Relaxed surfaces of Ir15Ni8Au4 (C2/m)

Miller indices refer to the conventional cell with roughly a = 4.7 Å, b = 8.1 Å, c = 19.5 Å, beta = 89.6°. A slab's termination, or an adsorbate's site, needn't be the most stable one. Unless it was free, the lattice is the bulk crystal's, which may come from another functional.

A (001) slab (4 Au, 15 Ir and 8 Ni atoms, net moment 3.6 μB), relaxed in RPBE:
27
Lattice="4.7388 0 0 2.3694 4.1085 0 0 0 31.735" pbc="T T F"
Au 3.953 1.369 7.116
Au 1.583 2.739 7.116
Ni 1.583 0 7.314
Ni 0.044 0 9.322
Ni 2.35 1.333 9.322
Ni 4.72 2.776 9.322
Ir 3.165 0 11.376
Ir 5.528 1.373 11.379
Ir 3.159 2.735 11.379
Ir 1.58 0 13.624
Ir 3.95 1.37 13.614
Ir 1.58 2.739 13.614
Ir 0 0 15.867
Ir 2.369 1.37 15.867
Ir 4.739 2.738 15.867
Ir 3.159 0 18.111
Ir 5.528 1.37 18.121
Ir 3.158 2.739 18.121
Ir 1.574 0 20.359
Ir 3.95 1.373 20.356
Ir 1.58 2.735 20.356
Ni 4.695 0 22.413
Ni 2.388 1.333 22.413
Ni 4.758 2.776 22.413
Ni 3.155 0 24.421
Au 5.525 1.369 24.619
Au 3.155 2.739 24.619

A (001) slab with H added as an adsorbate (12 Au, 1 H, 45 Ir and 24 Ni atoms, net moment 10.7 μB), relaxed in RPBE with the first 45 atoms held:
82
Lattice="7.1082 4.1085 0 -7.1082 4.1085 0 0 0 31.735" pbc="T T F"
Au -0.786 1.369 5.866
Au -3.155 2.739 5.866
Au 1.583 2.739 5.866
Au -3.155 5.477 5.866
Au 1.583 5.477 5.866
Au -0.786 6.848 5.866
Ni -5.525 4.108 6.064
Ni -0.786 4.108 6.064
Ni 3.953 4.108 6.064
Ni -4.758 2.776 8.072
Ni -0.019 2.776 8.072
Ni 4.72 2.776 8.072
Ni -7.064 4.108 8.072
Ni -2.325 4.108 8.072
Ni 2.414 4.108 8.072
Ni -4.758 5.441 8.072
Ni -0.019 5.441 8.072
Ni 4.72 5.441 8.072
Ir 0.789 1.373 10.129
Ir -1.58 2.735 10.129
Ir 3.159 2.735 10.129
Ir -3.944 4.108 10.126
Ir 0.795 4.108 10.126
Ir 5.534 4.108 10.126
Ir -1.58 5.482 10.129
Ir 3.159 5.482 10.129
Ir 0.789 6.844 10.129
Ir -0.789 1.37 12.364
Ir -3.158 2.739 12.364
Ir 1.58 2.739 12.364
Ir -5.528 4.108 12.374
Ir -0.789 4.108 12.374
Ir 3.949 4.108 12.374
Ir -3.158 5.478 12.364
Ir 1.58 5.478 12.364
Ir -0.789 6.847 12.364
Ir 0 0 14.617
Ir -2.369 1.37 14.617
Ir 2.369 1.37 14.617
Ir -4.739 2.738 14.617
Ir 0 2.738 14.617
Ir 4.739 2.738 14.617
Ir -2.369 4.108 14.617
Ir 2.369 4.108 14.617
Ir 0 5.479 14.617
Ir 0.788 1.378 16.869
Ir -1.579 2.746 16.869
Ir 3.159 2.748 16.869
Ir -3.949 4.116 16.859
Ir 0.79 4.116 16.86
Ir 5.53 4.117 16.86
Ir -1.579 5.487 16.869
Ir 3.16 5.486 16.87
Ir 0.789 6.856 16.87
Ir -0.788 1.389 19.108
Ir -3.159 2.755 19.102
Ir 1.583 2.751 19.102
Ir -5.529 4.125 19.105
Ir -0.795 4.126 19.105
Ir 3.945 4.122 19.107
Ir -3.159 5.495 19.111
Ir 1.581 5.497 19.102
Ir -0.79 6.859 19.104
Ni -0.038 0.031 21.16
Ni -2.345 1.363 21.161
Ni -4.719 2.799 21.158
Ni 0.022 2.8 21.161
Ni 4.772 2.82 21.162
Ni -2.399 4.112 21.169
Ni 2.328 4.133 21.155
Ni -4.742 5.465 21.17
Ni 0.021 5.466 21.155
Ni -3.946 4.148 23.162
Ni 0.796 4.154 23.155
Ni 5.535 4.157 23.218
Au 3.165 2.779 23.346
Au -1.579 5.52 23.346
Au 0.821 1.404 23.407
Au -1.596 2.802 23.406
Au 3.153 5.512 23.352
Au 0.793 6.877 23.354
H -0.906 1.159 24.235

A (001) slab with H added as an adsorbate (12 Au, 1 H, 45 Ir and 24 Ni atoms, net moment 10.8 μB), relaxed in RPBE with the first 45 atoms held:
82
Lattice="7.1082 4.1085 0 -7.1082 4.1085 0 0 0 31.735" pbc="T T F"
Au -0.786 1.369 5.866
Au -3.155 2.739 5.866
Au 1.583 2.739 5.866
Au -3.155 5.477 5.866
Au 1.583 5.477 5.866
Au -0.786 6.848 5.866
Ni -5.525 4.108 6.064
Ni -0.786 4.108 6.064
Ni 3.953 4.108 6.064
Ni -4.758 2.776 8.072
Ni -0.019 2.776 8.072
Ni 4.72 2.776 8.072
Ni -7.064 4.108 8.072
Ni -2.325 4.108 8.072
Ni 2.414 4.108 8.072
Ni -4.758 5.441 8.072
Ni -0.019 5.441 8.072
Ni 4.72 5.441 8.072
Ir 0.789 1.373 10.129
Ir -1.58 2.735 10.129
Ir 3.159 2.735 10.129
Ir -3.944 4.108 10.126
Ir 0.795 4.108 10.126
Ir 5.534 4.108 10.126
Ir -1.58 5.482 10.129
Ir 3.159 5.482 10.129
Ir 0.789 6.844 10.129
Ir -0.789 1.37 12.364
Ir -3.158 2.739 12.364
Ir 1.58 2.739 12.364
Ir -5.528 4.108 12.374
Ir -0.789 4.108 12.374
Ir 3.949 4.108 12.374
Ir -3.158 5.478 12.364
Ir 1.58 5.478 12.364
Ir -0.789 6.847 12.364
Ir 0 0 14.617
Ir -2.369 1.37 14.617
Ir 2.369 1.37 14.617
Ir -4.739 2.738 14.617
Ir 0 2.738 14.617
Ir 4.739 2.738 14.617
Ir -2.369 4.108 14.617
Ir 2.369 4.108 14.617
Ir 0 5.479 14.617
Ir 0.789 1.37 16.869
Ir -1.578 2.737 16.869
Ir 3.159 2.74 16.869
Ir -3.95 4.108 16.859
Ir 0.79 4.108 16.859
Ir 5.53 4.108 16.86
Ir -1.578 5.48 16.869
Ir 3.159 5.477 16.869
Ir 0.789 6.847 16.869
Ir -0.789 1.376 19.104
Ir -3.16 2.737 19.102
Ir 1.582 2.736 19.102
Ir -5.53 4.108 19.106
Ir -0.794 4.108 19.107
Ir 3.947 4.108 19.109
Ir -3.16 5.48 19.102
Ir 1.582 5.481 19.102
Ir -0.789 6.841 19.104
Ni -4.737 2.777 21.166
Ni 0.032 2.767 21.161
Ni 4.771 2.781 21.159
Ni -2.413 4.108 21.157
Ni 2.332 4.108 21.153
Ni 7.07 4.108 21.159
Ni -4.737 5.44 21.166
Ni 0.032 5.45 21.161
Ni 4.771 5.435 21.159
Ni -3.932 4.108 23.158
Ni 0.804 4.108 23.157
Ni 5.553 4.108 23.219
Au 3.167 2.741 23.344
Au 3.167 5.476 23.344
Au 0.805 1.391 23.417
Au -1.58 2.747 23.351
Au -1.58 5.47 23.351
Au 0.805 6.826 23.417
H 6.811 4.108 24.263

A (001) slab with H added as an adsorbate (12 Au, 1 H, 45 Ir and 24 Ni atoms, net moment 11 μB), relaxed in RPBE with the first 45 atoms held:
82
Lattice="7.1082 4.1085 0 -7.1082 4.1085 0 0 0 31.735" pbc="T T F"
Au -0.786 1.369 5.866
Au -3.155 2.739 5.866
Au 1.583 2.739 5.866
Au -3.155 5.477 5.866
Au 1.583 5.477 5.866
Au -0.786 6.848 5.866
Ni -5.525 4.108 6.064
Ni -0.786 4.108 6.064
Ni 3.953 4.108 6.064
Ni -4.758 2.776 8.072
Ni -0.019 2.776 8.072
Ni 4.72 2.776 8.072
Ni -7.064 4.108 8.072
Ni -2.325 4.108 8.072
Ni 2.414 4.108 8.072
Ni -4.758 5.441 8.072
Ni -0.019 5.441 8.072
Ni 4.72 5.441 8.072
Ir 0.789 1.373 10.129
Ir -1.58 2.735 10.129
Ir 3.159 2.735 10.129
Ir -3.944 4.108 10.126
Ir 0.795 4.108 10.126
Ir 5.534 4.108 10.126
Ir -1.58 5.482 10.129
Ir 3.159 5.482 10.129
Ir 0.789 6.844 10.129
Ir -0.789 1.37 12.364
Ir -3.158 2.739 12.364
Ir 1.58 2.739 12.364
Ir -5.528 4.108 12.374
Ir -0.789 4.108 12.374
Ir 3.949 4.108 12.374
Ir -3.158 5.478 12.364
Ir 1.58 5.478 12.364
Ir -0.789 6.847 12.364
Ir 0 0 14.617
Ir -2.369 1.37 14.617
Ir 2.369 1.37 14.617
Ir -4.739 2.738 14.617
Ir 0 2.738 14.617
Ir 4.739 2.738 14.617
Ir -2.369 4.108 14.617
Ir 2.369 4.108 14.617
Ir 0 5.479 14.617
Ir 0.79 1.368 16.87
Ir -1.582 2.739 16.87
Ir 3.16 2.738 16.87
Ir -3.949 4.109 16.861
Ir 0.79 4.109 16.853
Ir 5.528 4.109 16.86
Ir -1.582 5.479 16.87
Ir 3.16 5.48 16.87
Ir 0.79 6.85 16.87
Ir -0.789 1.374 19.104
Ir -3.159 2.737 19.108
Ir 1.577 2.743 19.099
Ir -5.533 4.109 19.111
Ir -0.787 4.109 19.102
Ir 3.944 4.11 19.107
Ir -3.158 5.482 19.107
Ir 1.577 5.476 19.1
Ir -0.789 6.845 19.104
Ni -4.714 2.787 21.158
Ni 0.018 2.772 21.164
Ni 4.757 2.775 21.161
Ni -2.419 4.111 21.156
Ni 2.332 4.108 21.164
Ni 7.067 4.111 21.16
Ni -4.717 5.44 21.156
Ni 0.015 5.448 21.164
Ni 4.758 5.445 21.16
Ni -3.95 4.121 23.233
Ni 0.787 4.111 23.165
Ni 5.526 4.111 23.164
Au 0.786 1.371 23.364
Au -1.582 2.741 23.362
Au 3.156 2.744 23.367
Au -1.58 5.479 23.365
Au 3.156 5.48 23.36
Au 0.788 6.849 23.361
H -3.918 4.271 24.709

A (001) slab with O added as an adsorbate (12 Au, 45 Ir, 24 Ni and 1 O atoms, net moment 11.6 μB), relaxed in RPBE with the first 45 atoms held:
82
Lattice="7.1082 4.1085 0 -7.1082 4.1085 0 0 0 31.735" pbc="T T F"
Au -0.786 1.369 5.866
Au -3.155 2.739 5.866
Au 1.583 2.739 5.866
Au -3.155 5.477 5.866
Au 1.583 5.477 5.866
Au -0.786 6.848 5.866
Ni -5.525 4.108 6.064
Ni -0.786 4.108 6.064
Ni 3.953 4.108 6.064
Ni -4.758 2.776 8.072
Ni -0.019 2.776 8.072
Ni 4.72 2.776 8.072
Ni -7.064 4.108 8.072
Ni -2.325 4.108 8.072
Ni 2.414 4.108 8.072
Ni -4.758 5.441 8.072
Ni -0.019 5.441 8.072
Ni 4.72 5.441 8.072
Ir 0.789 1.373 10.129
Ir -1.58 2.735 10.129
Ir 3.159 2.735 10.129
Ir -3.944 4.108 10.126
Ir 0.795 4.108 10.126
Ir 5.534 4.108 10.126
Ir -1.58 5.482 10.129
Ir 3.159 5.482 10.129
Ir 0.789 6.844 10.129
Ir -0.789 1.37 12.364
Ir -3.158 2.739 12.364
Ir 1.58 2.739 12.364
Ir -5.528 4.108 12.374
Ir -0.789 4.108 12.374
Ir 3.949 4.108 12.374
Ir -3.158 5.478 12.364
Ir 1.58 5.478 12.364
Ir -0.789 6.847 12.364
Ir 0 0 14.617
Ir -2.369 1.37 14.617
Ir 2.369 1.37 14.617
Ir -4.739 2.738 14.617
Ir 0 2.738 14.617
Ir 4.739 2.738 14.617
Ir -2.369 4.108 14.617
Ir 2.369 4.108 14.617
Ir 0 5.479 14.617
Ir 0.788 1.368 16.867
Ir -1.581 2.737 16.867
Ir 3.158 2.739 16.869
Ir -3.951 4.106 16.864
Ir 0.789 4.107 16.859
Ir 5.528 4.107 16.858
Ir -1.58 5.477 16.869
Ir 3.159 5.477 16.87
Ir 0.788 6.847 16.87
Ir -0.791 1.37 19.098
Ir -3.158 2.734 19.107
Ir 1.579 2.732 19.099
Ir -5.536 4.108 19.11
Ir -0.798 4.106 19.102
Ir 3.943 4.102 19.107
Ir -3.163 5.473 19.118
Ir 1.579 5.479 19.098
Ir -0.795 6.841 19.105
Ni 2.322 4.105 21.146
Ni 0.018 5.437 21.146
Ni -4.721 2.774 21.151
Ni 0.015 2.769 21.159
Ni 4.778 2.811 21.167
Ni -2.378 4.07 21.176
Ni 7.049 4.113 21.168
Ni 4.768 5.43 21.168
Ni -4.77 5.453 21.176
Ni -3.939 4.132 23.137
Ni 0.792 4.119 23.138
Au 3.169 2.753 23.336
Ni 5.516 4.09 23.308
Au -1.577 5.495 23.336
Au 3.137 5.484 23.331
Au 0.802 6.835 23.331
Au 0.861 1.37 23.4
Au -1.62 2.804 23.4
O -0.975 1.056 24.623

A (001) slab with O added as an adsorbate (12 Au, 45 Ir, 24 Ni and 1 O atoms, net moment 11.9 μB), relaxed in RPBE with the first 45 atoms held:
82
Lattice="7.1082 4.1085 0 -7.1082 4.1085 0 0 0 31.735" pbc="T T F"
Au -0.786 1.369 5.866
Au -3.155 2.739 5.866
Au 1.583 2.739 5.866
Au -3.155 5.477 5.866
Au 1.583 5.477 5.866
Au -0.786 6.848 5.866
Ni -5.525 4.108 6.064
Ni -0.786 4.108 6.064
Ni 3.953 4.108 6.064
Ni -4.758 2.776 8.072
Ni -0.019 2.776 8.072
Ni 4.72 2.776 8.072
Ni -7.064 4.108 8.072
Ni -2.325 4.108 8.072
Ni 2.414 4.108 8.072
Ni -4.758 5.441 8.072
Ni -0.019 5.441 8.072
Ni 4.72 5.441 8.072
Ir 0.789 1.373 10.129
Ir -1.58 2.735 10.129
Ir 3.159 2.735 10.129
Ir -3.944 4.108 10.126
Ir 0.795 4.108 10.126
Ir 5.534 4.108 10.126
Ir -1.58 5.482 10.129
Ir 3.159 5.482 10.129
Ir 0.789 6.844 10.129
Ir -0.789 1.37 12.364
Ir -3.158 2.739 12.364
Ir 1.58 2.739 12.364
Ir -5.528 4.108 12.374
Ir -0.789 4.108 12.374
Ir 3.949 4.108 12.374
Ir -3.158 5.478 12.364
Ir 1.58 5.478 12.364
Ir -0.789 6.847 12.364
Ir 0 0 14.617
Ir -2.369 1.37 14.617
Ir 2.369 1.37 14.617
Ir -4.739 2.738 14.617
Ir 0 2.738 14.617
Ir 4.739 2.738 14.617
Ir -2.369 4.108 14.617
Ir 2.369 4.108 14.617
Ir 0 5.479 14.617
Ir 0.789 1.37 16.869
Ir -1.581 2.738 16.869
Ir 3.158 2.74 16.869
Ir -3.948 4.108 16.862
Ir 0.79 4.108 16.858
Ir 5.527 4.11 16.859
Ir -1.581 5.48 16.868
Ir 3.16 5.479 16.869
Ir 0.788 6.849 16.868
Ir -0.786 1.374 19.106
Ir -3.159 2.737 19.11
Ir 1.58 2.737 19.108
Ir -5.532 4.106 19.111
Ir -0.795 4.11 19.099
Ir 3.942 4.106 19.109
Ir -3.157 5.48 19.109
Ir 1.58 5.483 19.096
Ir -0.791 6.847 19.1
Ni 0.012 5.454 21.143
Ni -4.713 2.743 21.171
Ni -0.005 2.792 21.157
Ni 4.773 2.801 21.164
Ni -2.388 4.087 21.171
Ni 2.324 4.139 21.157
Ni 7.036 4.108 21.164
Ni -4.719 5.441 21.151
Ni 4.76 5.44 21.168
Ni -3.964 4.129 23.146
Ni 0.772 4.134 23.13
Au 0.798 1.384 23.324
Au 3.138 2.738 23.323
Ni 5.536 4.09 23.321
Au -1.59 5.49 23.335
Au 0.78 6.86 23.335
Au -1.574 2.796 23.428
Au 3.104 5.498 23.428
O 4.963 5.092 24.688
